Relaxed structures from a DFT study of CCHCHCC adsorbed on Al/Ni-terminated NiAl(110)

They can include metastable forms and reference structures, such as a clean host or a free molecule. Learned potentials proposed many of the starting structures, and made any amorphous part.

A slab (Al32C5H2Ni32), relaxed in rev-vdW-DF2 with the first 32 atoms held:
71
Lattice="9.9787 0 0 -3.3262 9.408 0 0 0 22.5" pbc="T T F"
Ni 0 0 6
Al 2.495 0 6
Ni 4.989 0 6
Al 7.484 0 6
Al -0.832 2.352 6
Ni 1.663 2.352 6
Al 4.158 2.352 6
Ni 6.652 2.352 6
Ni -1.663 4.704 6
Al 0.832 4.704 6
Ni 3.326 4.704 6
Al 5.821 4.704 6
Al -2.495 7.056 6
Ni 0 7.056 6
Al 2.495 7.056 6
Ni 4.989 7.056 6
Al 0.832 1.176 8.037
Ni 3.326 1.176 8.037
Al 5.821 1.176 8.037
Ni 8.316 1.176 8.037
Ni 0 3.528 8.037
Al 2.495 3.528 8.037
Ni 4.989 3.528 8.037
Al 7.484 3.528 8.037
Al -0.832 5.88 8.037
Ni 1.663 5.88 8.037
Al 4.158 5.88 8.037
Ni 6.653 5.88 8.037
Ni -1.663 8.232 8.037
Al 0.832 8.232 8.037
Ni 3.326 8.232 8.037
Al 5.821 8.232 8.037
Ni 0.032 0.003 10.023
Al 2.518 0 10.023
Al 4.175 2.338 10.049
Ni 6.66 2.361 10.028
Al 5.808 4.698 10.019
Ni 8.299 4.729 10.03
Al 7.472 7.066 10.049
Al 7.505 0.008 10.055
Al -0.825 2.361 10.051
Ni 1.66 2.351 10.05
Al 0.818 4.694 10.065
Ni 3.302 4.716 10.084
Ni 0.017 7.034 10.091
Al 2.488 7.034 10.1
Ni 4.961 7.047 10.067
Ni 1.688 9.375 10.058
Ni 6.586 5.843 11.943
Ni 3.388 1.113 11.975
Ni 8.363 1.187 11.977
Ni 5.03 3.538 11.976
Ni -1.593 8.267 11.959
Ni 0.097 3.408 12.079
Al 2.602 3.395 12.138
Al 7.516 3.525 12.146
Al 5.901 8.242 12.143
Ni 3.433 8.343 12.082
Al 0.886 1.122 12.174
Al 5.868 1.215 12.169
Al -0.996 5.933 12.154
Al 4.16 5.874 12.172
Al 0.891 8.224 12.152
Ni 1.507 5.579 12.266
C 2.656 7.06 13.222
C 0.08 4.727 13.38
C 1.915 6.425 14.09
C 0.196 4.995 14.756
C 1.176 5.914 15.143
H -0.474 4.527 15.486
H 1.336 6.238 16.173

A slab (Al32C5H2Ni32), relaxed in rev-vdW-DF2 with the first 32 atoms held:
71
Lattice="9.9787 0 0 -3.3262 9.408 0 0 0 22.5" pbc="T T F"
Ni 0 0 6
Al 2.495 0 6
Ni 4.989 0 6
Al 7.484 0 6
Al -0.832 2.352 6
Ni 1.663 2.352 6
Al 4.158 2.352 6
Ni 6.652 2.352 6
Ni -1.663 4.704 6
Al 0.832 4.704 6
Ni 3.326 4.704 6
Al 5.821 4.704 6
Al -2.495 7.056 6
Ni 0 7.056 6
Al 2.495 7.056 6
Ni 4.989 7.056 6
Al 0.832 1.176 8.037
Ni 3.326 1.176 8.037
Al 5.821 1.176 8.037
Ni 8.316 1.176 8.037
Ni 0 3.528 8.037
Al 2.495 3.528 8.037
Ni 4.989 3.528 8.037
Al 7.484 3.528 8.037
Al -0.832 5.88 8.037
Ni 1.663 5.88 8.037
Al 4.158 5.88 8.037
Ni 6.653 5.88 8.037
Ni -1.663 8.232 8.037
Al 0.832 8.232 8.037
Ni 3.326 8.232 8.037
Al 5.821 8.232 8.037
Al 9.139 2.331 10.018
Al 4.151 2.37 10.024
Ni 6.644 2.368 10.014
Al -2.486 7.043 10.028
Ni 4.987 7.056 10.043
Ni -3.308 9.39 10.025
Al 4.152 9.405 10.035
Al 2.49 0.001 10.057
Ni 4.97 0.005 10.054
Ni 1.667 2.375 10.067
Ni -1.637 4.707 10.058
Al 0.838 4.707 10.111
Ni 3.293 4.721 10.094
Al 5.828 4.703 10.054
Ni 0.021 7.036 10.101
Al 2.492 7.072 10.058
Ni 8.312 1.142 11.95
Ni 3.328 1.252 11.961
Ni 4.947 3.514 11.98
Ni 6.732 5.867 11.981
Ni -1.653 8.149 11.976
Ni 3.431 8.243 12.047
Al 5.826 1.21 12.12
Ni -0.151 3.261 12.089
Al 4.298 5.859 12.132
Al 0.853 1.074 12.174
Al 2.429 3.545 12.213
Al 7.423 3.492 12.175
Al -0.777 5.788 12.177
Ni 1.842 6.047 12.246
Al 5.873 8.212 12.168
Al 0.764 8.366 12.175
C 0.813 4.599 13.106
C 2.323 7.706 13.457
C 1.867 6.776 14.228
C 0.724 4.768 14.534
H 0.198 4.027 15.148
C 1.278 5.898 15.122
H 1.224 6.111 16.192

A slab (Al32C5H2Ni32), relaxed in rev-vdW-DF2 with the first 32 atoms held:
71
Lattice="9.9787 0 0 -3.3262 9.408 0 0 0 22.5" pbc="T T F"
Ni 0 0 6
Al 2.495 0 6
Ni 4.989 0 6
Al 7.484 0 6
Al -0.832 2.352 6
Ni 1.663 2.352 6
Al 4.158 2.352 6
Ni 6.652 2.352 6
Ni -1.663 4.704 6
Al 0.832 4.704 6
Ni 3.326 4.704 6
Al 5.821 4.704 6
Al -2.495 7.056 6
Ni 0 7.056 6
Al 2.495 7.056 6
Ni 4.989 7.056 6
Al 0.832 1.176 8.037
Ni 3.326 1.176 8.037
Al 5.821 1.176 8.037
Ni 8.316 1.176 8.037
Ni 0 3.528 8.037
Al 2.495 3.528 8.037
Ni 4.989 3.528 8.037
Al 7.484 3.528 8.037
Al -0.832 5.88 8.037
Ni 1.663 5.88 8.037
Al 4.158 5.88 8.037
Ni 6.653 5.88 8.037
Ni -1.663 8.232 8.037
Al 0.832 8.232 8.037
Ni 3.326 8.232 8.037
Al 5.821 8.232 8.037
Al 9.131 2.337 10.018
Al 4.144 2.354 10.028
Ni 6.63 2.362 10.025
Al -2.474 7.055 10.024
Ni -3.307 9.404 10.014
Ni 1.665 9.404 10.043
Al 4.158 9.401 10.035
Al 2.493 0.005 10.054
Ni 1.659 2.377 10.058
Ni -1.641 4.715 10.068
Al 0.834 4.71 10.111
Ni 3.303 4.716 10.1
Al 5.826 4.699 10.057
Ni 0.029 7.029 10.095
Ni 5.002 7.038 10.054
Al 2.513 7.058 10.058
Ni 3.289 1.245 11.98
Ni 8.287 1.16 11.95
Ni 4.91 3.508 11.974
Ni 6.727 5.907 11.961
Ni -1.661 8.186 11.981
Ni 3.303 8.334 12.046
Ni -0.199 3.296 12.088
Al 5.853 8.247 12.12
Al 0.766 8.357 12.133
Al 0.82 1.105 12.175
Al 5.787 1.218 12.168
Al 2.394 3.548 12.175
Al 7.383 3.513 12.174
Al -0.79 5.821 12.216
Al 4.31 5.858 12.172
Ni 1.763 6.106 12.247
C 0.747 4.648 13.104
C 3.172 7.108 13.454
C 2.46 6.357 14.226
C 0.951 4.606 14.53
H 0.432 3.859 15.142
C 1.84 5.497 15.118
H 2.071 5.505 16.184

A slab (Al32C5H2Ni32), relaxed in rev-vdW-DF2 with the first 32 atoms held:
71
Lattice="9.9787 0 0 -3.3262 9.408 0 0 0 22.5" pbc="T T F"
Ni 0 0 6
Al 2.495 0 6
Ni 4.989 0 6
Al 7.484 0 6
Al -0.832 2.352 6
Ni 1.663 2.352 6
Al 4.158 2.352 6
Ni 6.652 2.352 6
Ni -1.663 4.704 6
Al 0.832 4.704 6
Ni 3.326 4.704 6
Al 5.821 4.704 6
Al -2.495 7.056 6
Ni 0 7.056 6
Al 2.495 7.056 6
Ni 4.989 7.056 6
Al 0.832 1.176 8.037
Ni 3.326 1.176 8.037
Al 5.821 1.176 8.037
Ni 8.316 1.176 8.037
Ni 0 3.528 8.037
Al 2.495 3.528 8.037
Ni 4.989 3.528 8.037
Al 7.484 3.528 8.037
Al -0.832 5.88 8.037
Ni 1.663 5.88 8.037
Al 4.158 5.88 8.037
Ni 6.653 5.88 8.037
Ni -1.663 8.232 8.037
Al 0.832 8.232 8.037
Ni 3.326 8.232 8.037
Al 5.821 8.232 8.037
Al 7.468 0.011 10.021
Ni 9.94 0.002 10.041
Ni -1.643 4.694 10.02
Al 0.843 4.695 10.039
Al 5.826 4.719 10.046
Al -2.483 7.047 10.033
Ni 0.016 7.04 10.019
Ni 4.974 7.091 10.04
Al -0.845 9.397 10.045
Ni 4.992 0.031 10.064
Ni 6.625 2.339 10.063
Al 9.139 2.341 10.086
Ni 1.68 2.356 10.068
Al 4.132 2.37 10.063
Ni 3.327 4.686 10.069
Al 2.502 7.067 10.086
Ni 0.066 3.534 11.981
Ni 1.679 5.816 11.98
Ni 6.705 5.891 11.976
Ni -1.657 8.178 11.975
Ni 3.165 0.937 12.132
Ni 8.267 1.066 12.059
Al 5.645 1.302 12.072
Al 7.574 3.545 12.132
Ni 5.16 3.757 12.135
Al 0.844 8.14 12.131
Ni 3.413 8.313 12.057
Al 0.763 1.144 12.159
Al 2.553 3.486 12.209
Al -0.801 5.858 12.178
Al 4.165 5.954 12.159
Al 5.904 8.172 12.153
C 4.103 2.388 13.086
C 6.984 0.355 13.379
C 6.243 0.865 14.289
C 4.285 2.233 14.502
C 5.32 1.498 15.095
H 3.574 2.715 15.187
H 5.395 1.425 16.183
